Relaxed structures from a DFT study of an adlayer of cod on Al/Ir-terminated IrAl(110)

They can include metastable forms and reference structures, such as a clean host or a free molecule. Learned potentials proposed many of the starting structures, and made any amorphous part.

A slab (Al56C8H12Ir56), relaxed in rev-vdW-DF2 with the first 56 atoms held:
132
Lattice="14.7277 0 0 -4.9092 12.1497 0 0 0 27.5" pbc="T T F"
Al 3.682 0 6
Al 11.046 0 6
Ir 1.227 0.868 6
Ir 8.591 0.868 6
Al 6.137 1.736 6
Al 13.5 1.736 6
Ir 3.682 2.603 6
Ir 11.046 2.603 6
Al 1.227 3.471 6
Al 8.591 3.471 6
Ir -1.227 4.339 6
Ir 6.137 4.339 6
Al 3.682 5.207 6
Al 11.046 5.207 6
Ir 1.227 6.075 6
Ir 8.591 6.075 6
Al -1.227 6.943 6
Al 6.137 6.943 6
Ir 3.682 7.811 6
Ir 11.046 7.811 6
Al 1.227 8.678 6
Al 8.591 8.678 6
Ir -1.227 9.546 6
Ir 6.137 9.546 6
Al -3.682 10.414 6
Al 3.682 10.414 6
Ir 1.227 11.282 6
Ir 8.591 11.282 6
Al 0 0 8.126
Al 7.364 0 8.126
Ir 4.909 0.868 8.126
Ir 12.273 0.868 8.126
Al 2.455 1.736 8.126
Al 9.819 1.736 8.126
Ir 0 2.603 8.126
Ir 7.364 2.603 8.126
Al 4.909 3.471 8.126
Al 12.273 3.471 8.126
Ir 2.455 4.339 8.126
Ir 9.819 4.339 8.126
Al 0 5.207 8.126
Al 7.364 5.207 8.126
Ir -2.455 6.075 8.126
Ir 4.909 6.075 8.126
Al 2.455 6.943 8.126
Al 9.819 6.943 8.126
Ir 0 7.811 8.126
Ir 7.364 7.811 8.126
Al -2.455 8.678 8.126
Al 4.909 8.678 8.126
Ir 2.455 9.546 8.126
Ir 9.819 9.546 8.126
Al 0 10.414 8.126
Al 7.364 10.414 8.126
Ir -2.455 11.282 8.126
Ir 4.909 11.282 8.126
Ir 1.228 0.874 10.194
Ir 8.563 0.908 10.226
Ir 3.685 2.602 10.193
Ir 11.021 2.643 10.224
Ir -1.231 4.34 10.193
Ir 6.161 4.299 10.224
Ir 8.619 6.035 10.226
Ir 1.227 6.069 10.194
Ir 3.676 7.813 10.191
Ir 11.05 7.808 10.189
Ir -1.227 9.546 10.193
Ir 6.137 9.546 10.187
Ir 1.223 11.284 10.189
Ir 8.597 11.28 10.191
Al 6.135 1.736 10.309
Al 13.502 1.735 10.258
Al 1.227 3.471 10.271
Al 8.591 3.471 10.343
Al 3.68 5.208 10.258
Al 11.048 5.207 10.309
Al -1.217 6.947 10.253
Al 6.133 6.944 10.259
Al 1.226 8.676 10.27
Al 8.592 8.682 10.255
Al -3.68 10.417 10.27
Al 3.681 10.41 10.255
Al -1.238 12.145 10.253
Al 6.141 12.148 10.259
Ir 4.861 0.835 12.268
Ir 12.29 0.87 12.261
Ir 0.001 2.593 12.275
Ir 2.454 4.349 12.275
Ir -2.406 6.108 12.268
Ir 4.893 6.073 12.261
Ir -0.004 7.805 12.274
Ir 7.373 7.82 12.253
Ir 2.458 9.539 12.273
Ir 9.815 9.553 12.273
Ir -2.451 11.288 12.274
Ir 4.901 11.272 12.253
Al 9.854 1.709 12.384
Al 4.866 3.469 12.438
Al 12.316 3.473 12.438
Al 7.328 5.234 12.384
Al 9.844 6.986 12.408
Al 2.429 12.107 12.408
Al 2.434 1.74 12.52
Ir 7.347 2.604 12.5
Ir 9.836 4.339 12.5
Al 0.021 5.202 12.52
Al 2.446 6.948 12.517
Al -2.447 8.705 12.521
Al 4.914 8.672 12.499
Al -0.008 10.387 12.521
Al 7.359 10.42 12.499
Al -4.901 12.145 12.517
C 7.741 1.804 14.539
C 9.442 5.139 14.539
H 7.204 0.846 14.641
H 9.686 0.909 14.596
C 6.863 2.932 14.649
C 10.32 4.011 14.649
H 7.498 6.037 14.598
H 9.979 6.097 14.64
H 5.816 2.625 14.773
H 11.368 4.317 14.773
C 9.104 1.649 15.189
C 8.08 5.294 15.19
C 10.03 2.818 15.555
C 7.152 4.126 15.554
H 11.003 2.349 15.776
H 6.179 4.596 15.772
H 8.924 1.098 16.134
H 8.261 5.843 16.135
H 9.693 3.251 16.514
H 7.487 3.693 16.514

A slab (Al56C16H24Ir56), relaxed in rev-vdW-DF2 with the first 56 atoms held:
152
Lattice="14.7277 0 0 -4.9092 12.1497 0 0 0 27.5" pbc="T T F"
Al 3.682 0 6
Al 11.046 0 6
Ir 1.227 0.868 6
Ir 8.591 0.868 6
Al 6.137 1.736 6
Al 13.5 1.736 6
Ir 3.682 2.603 6
Ir 11.046 2.603 6
Al 1.227 3.471 6
Al 8.591 3.471 6
Ir -1.227 4.339 6
Ir 6.137 4.339 6
Al 3.682 5.207 6
Al 11.046 5.207 6
Ir 1.227 6.075 6
Ir 8.591 6.075 6
Al -1.227 6.943 6
Al 6.137 6.943 6
Ir 3.682 7.811 6
Ir 11.046 7.811 6
Al 1.227 8.678 6
Al 8.591 8.678 6
Ir -1.227 9.546 6
Ir 6.137 9.546 6
Al -3.682 10.414 6
Al 3.682 10.414 6
Ir 1.227 11.282 6
Ir 8.591 11.282 6
Al 0 0 8.126
Al 7.364 0 8.126
Ir 4.909 0.868 8.126
Ir 12.273 0.868 8.126
Al 2.455 1.736 8.126
Al 9.819 1.736 8.126
Ir 0 2.603 8.126
Ir 7.364 2.603 8.126
Al 4.909 3.471 8.126
Al 12.273 3.471 8.126
Ir 2.455 4.339 8.126
Ir 9.819 4.339 8.126
Al 0 5.207 8.126
Al 7.364 5.207 8.126
Ir -2.455 6.075 8.126
Ir 4.909 6.075 8.126
Al 2.455 6.943 8.126
Al 9.819 6.943 8.126
Ir 0 7.811 8.126
Ir 7.364 7.811 8.126
Al -2.455 8.678 8.126
Al 4.909 8.678 8.126
Ir 2.455 9.546 8.126
Ir 9.819 9.546 8.126
Al 0 10.414 8.126
Al 7.364 10.414 8.126
Ir -2.455 11.282 8.126
Ir 4.909 11.282 8.126
Al 3.693 0.003 10.245
Ir 1.202 0.907 10.22
Ir 8.587 0.876 10.191
Ir 3.657 2.644 10.223
Ir 11.05 2.602 10.186
Ir -1.196 4.298 10.217
Ir 6.129 4.342 10.189
Al 11.048 5.206 10.248
Ir 1.259 6.039 10.223
Ir 8.559 6.11 10.223
Al -1.229 6.943 10.248
Ir 3.689 7.808 10.189
Ir 11.015 7.851 10.217
Ir -1.232 9.547 10.185
Ir 6.162 9.506 10.223
Ir 8.617 11.242 10.22
Ir 1.231 11.274 10.191
Al 6.125 12.147 10.245
Al 6.137 1.729 10.261
Al 13.497 1.739 10.296
Al 1.227 3.472 10.34
Al 8.593 3.467 10.255
Al 3.675 5.201 10.289
Al 6.143 6.948 10.289
Al 1.226 8.683 10.255
Al 8.592 8.677 10.34
Al -3.678 10.41 10.296
Al 3.682 10.421 10.261
Ir -2.454 6.074 12.248
Al 0 -0.001 12.344
Ir 12.236 0.839 12.256
Ir 4.918 0.859 12.264
Ir 7.373 2.585 12.272
Ir 9.805 4.337 12.254
Ir 4.909 6.075 12.266
Ir 0.013 7.813 12.254
Ir 2.445 9.564 12.272
Ir -2.417 11.31 12.255
Ir 4.9 11.291 12.264
Al 2.495 1.726 12.395
Al 4.949 3.442 12.438
Al 12.22 3.475 12.421
Al -0.034 5.234 12.379
Al 7.358 5.158 12.408
Al 9.852 6.915 12.379
Al 2.46 6.992 12.408
Al -2.401 8.674 12.42
Al 4.869 8.708 12.437
Al 7.323 10.423 12.396
Al 7.364 0 12.53
Al 9.807 1.732 12.525
Ir -0.021 2.618 12.501
Ir 2.471 4.34 12.5
Ir 7.345 7.809 12.5
Ir 9.84 9.529 12.501
Al 0.011 10.418 12.525
C 2.121 5.151 14.537
C 7.684 6.998 14.538
C 0.288 1.882 14.564
C -0.538 3.053 14.627
C 2.946 3.983 14.648
H 9.553 5.978 14.618
H 2.702 6.084 14.636
H 7.095 6.07 14.635
H 0.244 6.158 14.618
C 6.869 8.174 14.646
C 10.357 9.079 14.626
C 9.54 10.257 14.566
H 2.187 0.904 14.665
H -0.307 0.965 14.673
H 13.127 2.793 14.744
H -3.307 9.329 14.742
H 7.647 11.247 14.665
H 10.144 11.169 14.677
H 4.008 4.237 14.769
H 5.805 7.928 14.768
C 1.631 1.679 15.237
C 0.773 5.37 15.196
C 9.029 6.769 15.197
C 8.199 10.47 15.239
C -0.227 4.249 15.523
C 10.037 7.884 15.522
C 2.603 2.819 15.577
C 7.22 9.335 15.577
H -1.186 4.767 15.692
H 10.993 7.36 15.691
H 3.556 2.317 15.812
H 6.27 9.843 15.812
H 1.418 1.17 16.2
H 0.986 5.878 16.159
H 8.814 6.264 16.16
H 8.413 10.977 16.202
H 2.278 3.289 16.524
H 0.044 3.81 16.502
H 9.769 8.326 16.5
H 7.541 8.863 16.523

A slab (Al56C24H36Ir56), relaxed in rev-vdW-DF2 with the first 56 atoms held:
172
Lattice="14.7277 0 0 -4.9092 12.1497 0 0 0 27.5" pbc="T T F"
Al 3.682 0 6
Al 11.046 0 6
Ir 1.227 0.868 6
Ir 8.591 0.868 6
Al 6.137 1.736 6
Al 13.5 1.736 6
Ir 3.682 2.603 6
Ir 11.046 2.603 6
Al 1.227 3.471 6
Al 8.591 3.471 6
Ir -1.227 4.339 6
Ir 6.137 4.339 6
Al 3.682 5.207 6
Al 11.046 5.207 6
Ir 1.227 6.075 6
Ir 8.591 6.075 6
Al -1.227 6.943 6
Al 6.137 6.943 6
Ir 3.682 7.811 6
Ir 11.046 7.811 6
Al 1.227 8.678 6
Al 8.591 8.678 6
Ir -1.227 9.546 6
Ir 6.137 9.546 6
Al -3.682 10.414 6
Al 3.682 10.414 6
Ir 1.227 11.282 6
Ir 8.591 11.282 6
Al 0 0 8.126
Al 7.364 0 8.126
Ir 4.909 0.868 8.126
Ir 12.273 0.868 8.126
Al 2.455 1.736 8.126
Al 9.819 1.736 8.126
Ir 0 2.603 8.126
Ir 7.364 2.603 8.126
Al 4.909 3.471 8.126
Al 12.273 3.471 8.126
Ir 2.455 4.339 8.126
Ir 9.819 4.339 8.126
Al 0 5.207 8.126
Al 7.364 5.207 8.126
Ir -2.455 6.075 8.126
Ir 4.909 6.075 8.126
Al 2.455 6.943 8.126
Al 9.819 6.943 8.126
Ir 0 7.811 8.126
Ir 7.364 7.811 8.126
Al -2.455 8.678 8.126
Al 4.909 8.678 8.126
Ir 2.455 9.546 8.126
Ir 9.819 9.546 8.126
Al 0 10.414 8.126
Al 7.364 10.414 8.126
Ir -2.455 11.282 8.126
Ir 4.909 11.282 8.126
Al 3.693 0.017 10.222
Ir 8.629 0.826 10.227
Ir 1.193 0.908 10.217
Al 6.134 1.741 10.241
Ir 11.056 2.59 10.186
Ir 3.649 2.657 10.217
Al 8.591 3.472 10.239
Ir -1.194 4.286 10.217
Ir 6.127 4.353 10.186
Al 11.048 5.202 10.242
Ir 1.261 6.034 10.216
Ir 8.553 6.117 10.227
Al -1.239 6.926 10.222
Ir 3.661 7.851 10.225
Ir 11.02 7.851 10.203
Ir -1.227 9.546 10.171
Ir 1.253 11.241 10.203
Ir 8.612 11.242 10.225
Al 13.496 1.734 10.292
Al 1.227 3.471 10.334
Al 3.686 5.209 10.292
Al 6.143 6.959 10.302
Al 1.219 8.677 10.271
Al 8.593 8.68 10.337
Ir 6.136 9.547 10.291
Al -3.674 10.415 10.271
Al 3.68 10.413 10.337
Al 6.13 12.134 10.302
Ir 4.904 0.874 12.238
Ir 7.384 2.599 12.247
Ir 9.798 4.345 12.247
Ir -2.45 6.069 12.238
Ir -0.033 7.761 12.227
Ir -2.422 11.331 12.227
Al 7.313 0.031 12.342
Ir 12.265 0.849 12.286
Ir 4.917 6.094 12.285
Al 9.869 6.912 12.343
Al 0.007 -0.001 12.352
Al 2.494 1.731 12.385
Al 9.838 1.775 12.412
Al 4.959 3.449 12.43
Al 12.223 3.494 12.43
Al -0.04 5.212 12.386
Al 7.344 5.168 12.412
Al 2.448 6.944 12.352
Al -2.392 8.667 12.393
Al 4.885 8.652 12.416
Al -0.063 10.425 12.393
Al 7.387 10.441 12.417
Ir -0.017 2.61 12.507
Ir 2.473 4.333 12.506
Ir 2.357 9.547 12.473
Ir 9.915 9.545 12.474
Ir 7.423 7.847 12.552
Ir 4.848 11.246 12.553
C 7.871 6.964 14.546
C 10.643 8.92 14.485
C 1.625 10.169 14.484
C 4.392 12.133 14.545
H 2.215 0.855 14.649
C 0.32 1.835 14.554
C -0.511 3.002 14.64
C 2.97 3.942 14.64
C 2.139 5.109 14.554
C 2.354 8.931 14.573
H -2.995 9.113 14.553
H 0.536 9.972 14.551
C 9.919 10.162 14.574
H -0.268 0.91 14.656
H 9.954 0.864 14.663
H 7.586 1.233 14.672
H 9.581 5.709 14.678
H 2.728 6.034 14.654
H 0.247 6.092 14.653
H 7.214 6.086 14.664
H 1.672 8.073 14.657
H -4.124 11.017 14.658
H 13.156 2.741 14.759
H 4.031 4.202 14.758
C 7.206 8.213 14.762
C 5.061 10.886 14.765
H 4.228 7.939 14.853
H 6.134 8.107 14.927
H 6.132 10.997 14.932
H 8.047 11.16 14.851
H 11.315 7.007 15.041
H 0.946 12.081 15.039
C 7.95 0.306 15.161
C 1.664 1.629 15.226
C 0.797 5.315 15.227
C 9.219 6.638 15.164
C 10.421 7.62 15.265
C 1.842 11.471 15.263
C 3.607 8.697 15.374
C 8.666 10.399 15.372
C 2.645 2.765 15.559
C -0.188 4.181 15.557
H 3.603 2.258 15.764
H -1.147 4.69 15.757
C 7.825 9.193 15.767
C 4.443 9.906 15.77
H 8.182 0.623 16.198
H 1.451 1.122 16.19
H 1.011 5.818 16.193
H 8.986 6.324 16.202
H 10.529 7.918 16.325
H 3.307 8.202 16.32
H 8.965 10.894 16.319
H 1.735 11.174 16.323
H 5.262 9.511 16.386
H 7.005 9.592 16.381
H 2.343 3.222 16.52
H 0.108 3.726 16.521
H 8.421 8.588 16.47
H 3.843 10.51 16.471

A slab (Al56C24H36Ir56), relaxed in rev-vdW-DF2 with the first 56 atoms held:
172
Lattice="14.7277 0 0 -4.9092 12.1497 0 0 0 27.5" pbc="T T F"
Al 3.682 0 6
Al 11.046 0 6
Ir 1.227 0.868 6
Ir 8.591 0.868 6
Al 6.137 1.736 6
Al 13.5 1.736 6
Ir 3.682 2.603 6
Ir 11.046 2.603 6
Al 1.227 3.471 6
Al 8.591 3.471 6
Ir -1.227 4.339 6
Ir 6.137 4.339 6
Al 3.682 5.207 6
Al 11.046 5.207 6
Ir 1.227 6.075 6
Ir 8.591 6.075 6
Al -1.227 6.943 6
Al 6.137 6.943 6
Ir 3.682 7.811 6
Ir 11.046 7.811 6
Al 1.227 8.678 6
Al 8.591 8.678 6
Ir -1.227 9.546 6
Ir 6.137 9.546 6
Al -3.682 10.414 6
Al 3.682 10.414 6
Ir 1.227 11.282 6
Ir 8.591 11.282 6
Al 0 0 8.126
Al 7.364 0 8.126
Ir 4.909 0.868 8.126
Ir 12.273 0.868 8.126
Al 2.455 1.736 8.126
Al 9.819 1.736 8.126
Ir 0 2.603 8.126
Ir 7.364 2.603 8.126
Al 4.909 3.471 8.126
Al 12.273 3.471 8.126
Ir 2.455 4.339 8.126
Ir 9.819 4.339 8.126
Al 0 5.207 8.126
Al 7.364 5.207 8.126
Ir -2.455 6.075 8.126
Ir 4.909 6.075 8.126
Al 2.455 6.943 8.126
Al 9.819 6.943 8.126
Ir 0 7.811 8.126
Ir 7.364 7.811 8.126
Al -2.455 8.678 8.126
Al 4.909 8.678 8.126
Ir 2.455 9.546 8.126
Ir 9.819 9.546 8.126
Al 0 10.414 8.126
Al 7.364 10.414 8.126
Ir -2.455 11.282 8.126
Ir 4.909 11.282 8.126
Al 3.687 0.007 10.24
Ir 1.198 0.915 10.222
Ir 8.591 0.868 10.184
Ir 3.679 2.608 10.184
Ir 11.047 2.598 10.183
Ir -1.2 4.294 10.219
Ir 6.136 4.339 10.184
Al 3.682 5.207 10.232
Al 11.04 5.202 10.239
Ir 1.199 6.12 10.222
Ir 8.561 6.118 10.224
Ir 3.657 7.854 10.222
Ir 11.02 7.852 10.221
Ir -1.202 9.506 10.222
Ir 6.161 9.503 10.222
Ir 1.256 11.239 10.224
Ir 8.621 11.238 10.224
Al 6.136 12.148 10.232
Al 6.135 1.74 10.253
Al 13.498 1.732 10.287
Al 1.229 3.475 10.289
Al 8.591 3.467 10.252
Al -1.229 6.942 10.291
Al 6.133 6.937 10.302
Al 1.229 8.684 10.339
Al 8.589 8.674 10.338
Al -3.68 10.417 10.293
Al 3.685 10.42 10.302
Ir 12.248 0.837 12.249
Ir 4.918 0.874 12.252
Ir 7.364 2.604 12.267
Ir 9.808 4.333 12.25
Ir 2.481 4.369 12.25
Ir 4.863 6.04 12.262
Ir 12.249 6.045 12.251
Ir -2.43 11.313 12.253
Ir 4.954 11.316 12.262
Al 0.01 0.012 12.367
Al 7.392 0.049 12.406
Al 2.505 1.756 12.436
Al 12.219 3.451 12.424
Al -0.005 5.201 12.355
Al 7.335 5.159 12.406
Al 2.478 6.937 12.4
Al 9.839 6.904 12.387
Al -2.455 8.68 12.377
Al 4.909 8.678 12.384
Al 7.341 10.419 12.4
Al -0.021 10.453 12.388
Al 9.816 1.75 12.537
Al 4.91 3.456 12.538
Ir -0.004 7.827 12.513
Ir 7.35 7.798 12.515
Ir 9.822 9.529 12.511
Ir 2.468 9.559 12.514
Ir -0.002 2.609 12.574
C 7.733 6.987 14.546
C 2.083 10.368 14.546
H 7.196 6.027 14.637
H -0.139 6.089 14.644
H 9.656 6.064 14.645
C 0.392 7.049 14.554
C 9.421 10.302 14.553
H 0.158 11.287 14.646
H 2.619 11.328 14.638
H 9.953 11.261 14.641
C -0.756 2.59 14.662
C 0.671 2.702 14.681
H 2.32 6.136 14.682
C 6.853 8.114 14.658
C -0.496 8.172 14.653
C 2.963 9.24 14.657
C 10.31 9.181 14.652
H 7.492 11.214 14.672
H 13.592 1.578 14.844
H 5.806 7.802 14.769
H -1.541 7.854 14.773
H -3.373 9.5 14.773
H 4.01 9.553 14.769
H 1.061 3.716 14.855
H -1.53 4.632 14.92
H 2.575 1.755 15.149
H 1.194 0.652 15.183
C 9.084 6.826 15.218
C 1.736 6.896 15.243
C 0.731 10.527 15.219
C 8.077 10.458 15.238
H 12.046 3.351 15.295
C 1.507 1.682 15.424
C 13.114 3.626 15.37
C 10.03 7.989 15.563
C 2.672 8.066 15.587
C 7.145 9.289 15.588
C -0.214 9.363 15.564
H 11.004 7.507 15.765
H 3.642 7.59 15.814
H -1.187 9.844 15.768
H 6.175 9.762 15.82
H 8.881 6.306 16.177
H 1.521 6.387 16.206
H 0.934 11.047 16.177
H 8.289 10.98 16.195
H 9.717 8.426 16.529
H 2.341 8.518 16.54
H 7.482 8.837 16.54
H 0.101 8.925 16.53
C -1.186 3.702 16.862
H -0.212 4.217 16.91
C 1.375 1.927 16.954
H 1.615 2.986 17.151
H 12.817 4.326 17.41
H 2.148 1.33 17.465
C 0.021 1.573 17.511
C 13.647 2.34 17.489
H -0.067 0.571 17.945
H 12.721 1.923 17.899

A slab (Al56C24H36Ir56), relaxed in rev-vdW-DF2 with the first 56 atoms held:
172
Lattice="14.7277 0 0 -4.9092 12.1497 0 0 0 27.5" pbc="T T F"
Al 3.682 0 6
Al 11.046 0 6
Ir 1.227 0.868 6
Ir 8.591 0.868 6
Al 6.137 1.736 6
Al 13.5 1.736 6
Ir 3.682 2.603 6
Ir 11.046 2.603 6
Al 1.227 3.471 6
Al 8.591 3.471 6
Ir -1.227 4.339 6
Ir 6.137 4.339 6
Al 3.682 5.207 6
Al 11.046 5.207 6
Ir 1.227 6.075 6
Ir 8.591 6.075 6
Al -1.227 6.943 6
Al 6.137 6.943 6
Ir 3.682 7.811 6
Ir 11.046 7.811 6
Al 1.227 8.678 6
Al 8.591 8.678 6
Ir -1.227 9.546 6
Ir 6.137 9.546 6
Al -3.682 10.414 6
Al 3.682 10.414 6
Ir 1.227 11.282 6
Ir 8.591 11.282 6
Al 0 0 8.126
Al 7.364 0 8.126
Ir 4.909 0.868 8.126
Ir 12.273 0.868 8.126
Al 2.455 1.736 8.126
Al 9.819 1.736 8.126
Ir 0 2.603 8.126
Ir 7.364 2.603 8.126
Al 4.909 3.471 8.126
Al 12.273 3.471 8.126
Ir 2.455 4.339 8.126
Ir 9.819 4.339 8.126
Al 0 5.207 8.126
Al 7.364 5.207 8.126
Ir -2.455 6.075 8.126
Ir 4.909 6.075 8.126
Al 2.455 6.943 8.126
Al 9.819 6.943 8.126
Ir 0 7.811 8.126
Ir 7.364 7.811 8.126
Al -2.455 8.678 8.126
Al 4.909 8.678 8.126
Ir 2.455 9.546 8.126
Ir 9.819 9.546 8.126
Al 0 10.414 8.126
Al 7.364 10.414 8.126
Ir -2.455 11.282 8.126
Ir 4.909 11.282 8.126
Al 3.687 0.006 10.239
Al 11.046 -0.001 10.233
Ir 1.199 0.914 10.221
Ir 8.591 0.868 10.184
Ir 3.68 2.608 10.183
Ir 11.048 2.598 10.183
Ir -1.199 4.293 10.22
Ir 6.137 4.339 10.184
Al 3.682 5.208 10.232
Al 11.04 5.201 10.239
Ir 1.199 6.12 10.222
Ir 8.562 6.118 10.224
Ir 3.657 7.854 10.222
Ir 11.021 7.852 10.221
Ir -1.202 9.505 10.222
Ir 6.162 9.503 10.222
Ir 1.257 11.239 10.224
Ir 8.621 11.238 10.224
Al 6.135 1.74 10.252
Al 13.498 1.731 10.287
Al 1.23 3.475 10.288
Al 8.592 3.467 10.252
Al -1.229 6.941 10.291
Al 6.134 6.937 10.302
Al 1.229 8.683 10.339
Al 8.589 8.674 10.338
Al -3.68 10.416 10.292
Al 3.685 10.42 10.302
Ir 12.248 0.838 12.25
Ir 2.482 4.37 12.249
Ir 4.919 0.874 12.251
Ir 7.364 2.604 12.267
Ir 9.808 4.333 12.251
Ir 4.864 6.04 12.262
Ir 12.249 6.044 12.252
Ir -2.43 11.312 12.252
Ir 4.954 11.316 12.262
Al 0.009 0.011 12.365
Al 7.392 0.049 12.406
Al 2.506 1.755 12.431
Al 12.22 3.45 12.429
Al -0.005 5.2 12.358
Al 7.335 5.159 12.406
Al 2.478 6.937 12.399
Al 9.839 6.904 12.388
Al -2.455 8.678 12.377
Al 4.909 8.678 12.384
Al 7.341 10.419 12.4
Al -0.02 10.452 12.387
Al 9.816 1.75 12.537
Al 4.911 3.456 12.538
Ir -0.004 7.826 12.513
Ir 7.35 7.798 12.515
Ir 9.822 9.529 12.512
Ir 2.468 9.559 12.514
Ir 0.002 2.607 12.574
C 7.733 6.988 14.546
C 2.082 10.368 14.546
H 7.196 6.028 14.638
H -0.139 6.089 14.644
H 9.655 6.066 14.647
C 0.392 7.05 14.554
C 9.42 10.304 14.552
H 0.157 11.288 14.645
H 2.618 11.328 14.638
H 9.951 11.264 14.64
C -0.723 2.568 14.669
C 0.705 2.684 14.675
H 2.32 6.137 14.682
C 6.853 8.116 14.658
C -0.496 8.172 14.652
C 2.962 9.241 14.657
C 10.31 9.183 14.653
H 7.49 11.215 14.671
H 1.094 3.697 14.849
H 5.806 7.803 14.768
H -1.541 7.854 14.772
H -3.374 9.503 14.774
H 4.009 9.553 14.769
H 13.629 1.556 14.851
H -1.497 4.607 14.945
H 2.616 1.737 15.114
H 1.239 0.631 15.16
C 9.084 6.828 15.219
C 1.736 6.897 15.243
C 0.73 10.527 15.218
C 8.076 10.46 15.237
H 12.087 3.322 15.329
C 1.551 1.661 15.402
C 13.154 3.6 15.392
C 10.03 7.991 15.563
C 2.671 8.066 15.587
C 7.145 9.29 15.588
C -0.214 9.364 15.563
H 11.004 7.51 15.765
H 3.642 7.592 15.815
H -1.188 9.844 15.767
H 6.174 9.763 15.82
H 8.88 6.309 16.178
H 1.521 6.387 16.205
H 0.932 11.048 16.176
H 8.287 10.982 16.193
H 9.718 8.428 16.53
H 2.34 8.518 16.54
H 7.481 8.839 16.54
H 0.1 8.926 16.529
C 1.44 1.899 16.934
C -1.125 3.671 16.878
H -0.151 4.187 16.915
H 1.683 2.958 17.133
H 2.22 1.301 17.432
H 12.885 4.292 17.439
C 0.093 1.542 17.507
C 13.718 2.307 17.501
H 0.013 0.539 17.942
H 12.798 1.887 17.922

A slab (Al56C24H36Ir56), relaxed in rev-vdW-DF2 with the first 56 atoms held:
172
Lattice="14.7277 0 0 -4.9092 12.1497 0 0 0 27.5" pbc="T T F"
Al 3.682 0 6
Al 11.046 0 6
Ir 1.227 0.868 6
Ir 8.591 0.868 6
Al 6.137 1.736 6
Al 13.5 1.736 6
Ir 3.682 2.603 6
Ir 11.046 2.603 6
Al 1.227 3.471 6
Al 8.591 3.471 6
Ir -1.227 4.339 6
Ir 6.137 4.339 6
Al 3.682 5.207 6
Al 11.046 5.207 6
Ir 1.227 6.075 6
Ir 8.591 6.075 6
Al -1.227 6.943 6
Al 6.137 6.943 6
Ir 3.682 7.811 6
Ir 11.046 7.811 6
Al 1.227 8.678 6
Al 8.591 8.678 6
Ir -1.227 9.546 6
Ir 6.137 9.546 6
Al -3.682 10.414 6
Al 3.682 10.414 6
Ir 1.227 11.282 6
Ir 8.591 11.282 6
Al 0 0 8.126
Al 7.364 0 8.126
Ir 4.909 0.868 8.126
Ir 12.273 0.868 8.126
Al 2.455 1.736 8.126
Al 9.819 1.736 8.126
Ir 0 2.603 8.126
Ir 7.364 2.603 8.126
Al 4.909 3.471 8.126
Al 12.273 3.471 8.126
Ir 2.455 4.339 8.126
Ir 9.819 4.339 8.126
Al 0 5.207 8.126
Al 7.364 5.207 8.126
Ir -2.455 6.075 8.126
Ir 4.909 6.075 8.126
Al 2.455 6.943 8.126
Al 9.819 6.943 8.126
Ir 0 7.811 8.126
Ir 7.364 7.811 8.126
Al -2.455 8.678 8.126
Al 4.909 8.678 8.126
Ir 2.455 9.546 8.126
Ir 9.819 9.546 8.126
Al 0 10.414 8.126
Al 7.364 10.414 8.126
Ir -2.455 11.282 8.126
Ir 4.909 11.282 8.126
Ir 1.253 0.845 10.191
Ir 8.622 0.821 10.214
Al 6.14 1.74 10.241
Ir 3.65 2.646 10.228
Ir 11.078 2.561 10.229
Al 8.588 3.466 10.241
Ir -1.253 4.362 10.191
Ir 6.106 4.386 10.214
Ir 1.24 6.079 10.244
Ir 8.585 6.075 10.19
Ir 3.706 7.779 10.225
Ir 11.041 7.801 10.196
Ir -1.222 9.556 10.196
Ir 6.113 9.578 10.225
Ir 1.233 11.281 10.189
Ir 8.579 11.277 10.244
Al 3.698 0.007 10.269
Al 13.499 1.726 10.277
Al 1.229 3.48 10.277
Al 3.68 5.213 10.333
Al 11.03 5.2 10.269
Al -1.219 6.949 10.274
Al 6.141 6.942 10.294
Al 1.224 8.686 10.267
Al 8.595 8.671 10.267
Al -3.689 10.408 10.273
Al 3.678 10.415 10.294
Al 6.138 12.143 10.333
Ir 7.364 2.603 12.244
Ir 4.913 0.885 12.264
Ir 0 2.604 12.256
Ir 9.815 4.322 12.264
Ir 7.393 7.833 12.279
Al -2.455 8.679 12.333
Ir 2.426 9.524 12.279
Al 0.01 0.038 12.352
Al 7.322 0.02 12.425
Al 2.453 1.7 12.395
Al 9.775 1.752 12.375
Al 4.953 3.455 12.375
Al 12.275 3.507 12.395
Al -0.009 5.169 12.353
Al 7.406 5.187 12.426
Ir -2.423 6.12 12.36
Al 9.802 6.924 12.436
Al 2.419 6.971 12.405
Ir -0.079 7.799 12.409
Al 4.909 8.678 12.354
Ir 9.897 9.558 12.408
Al 0.017 10.432 12.436
Al 7.399 10.386 12.405
Ir -2.486 11.237 12.359
Ir 12.276 0.849 12.509
Ir 2.453 4.357 12.51
Ir 4.937 6.067 12.497
Ir 4.882 11.29 12.497
C -2.201 6.822 14.428
C -2.705 10.531 14.427
C 11.94 1.681 14.532
C 2.792 3.524 14.532
C -0.938 7.66 14.484
C 10.76 9.693 14.483
H 2.196 2.598 14.619
H 12.537 2.606 14.619
C 5.472 5.601 14.605
C 4.651 6.78 14.573
C 5.167 10.577 14.573
C 4.348 11.758 14.605
C 12.738 0.496 14.667
H 4.617 2.448 14.655
H 10.119 2.762 14.659
C 1.993 4.707 14.668
H -1.931 5.789 14.716
H 6.535 5.86 14.723
H 2.73 7.732 14.69
H 5.259 7.689 14.685
H 7.087 9.623 14.689
H 4.557 9.669 14.686
H 3.284 11.5 14.723
H -2.976 11.564 14.714
H 13.807 0.721 14.782
H 0.924 4.481 14.783
H -0.113 6.981 14.755
H 9.933 10.373 14.753
H 10.493 6.476 14.936
H -0.671 10.876 14.931
C 10.602 1.922 15.204
C 4.131 3.284 15.202
C 3.319 6.985 15.265
C 11.296 7.144 15.294
C -1.475 10.21 15.292
C 6.499 10.371 15.265
C 9.53 0.84 15.466
H 8.575 1.393 15.509
H 6.155 3.819 15.515
C 5.198 4.369 15.467
C 10.703 8.56 15.507
C -0.883 8.794 15.508
C 2.405 5.813 15.64
C 7.414 11.541 15.64
H 9.636 8.397 15.739
H 0.183 8.956 15.743
H 1.477 6.278 16.014
H 8.342 11.075 16.015
H 10.837 2.364 16.194
H 3.898 2.838 16.191
H 3.539 7.514 16.215
H 6.279 9.841 16.215
H 11.518 6.771 16.315
H -1.694 10.586 16.313
H -1.33 8.376 16.431
H -3.581 8.979 16.431
H 9.681 0.439 16.486
H 5.042 4.771 16.486
H 2.838 5.298 16.517
H 6.981 12.057 16.516
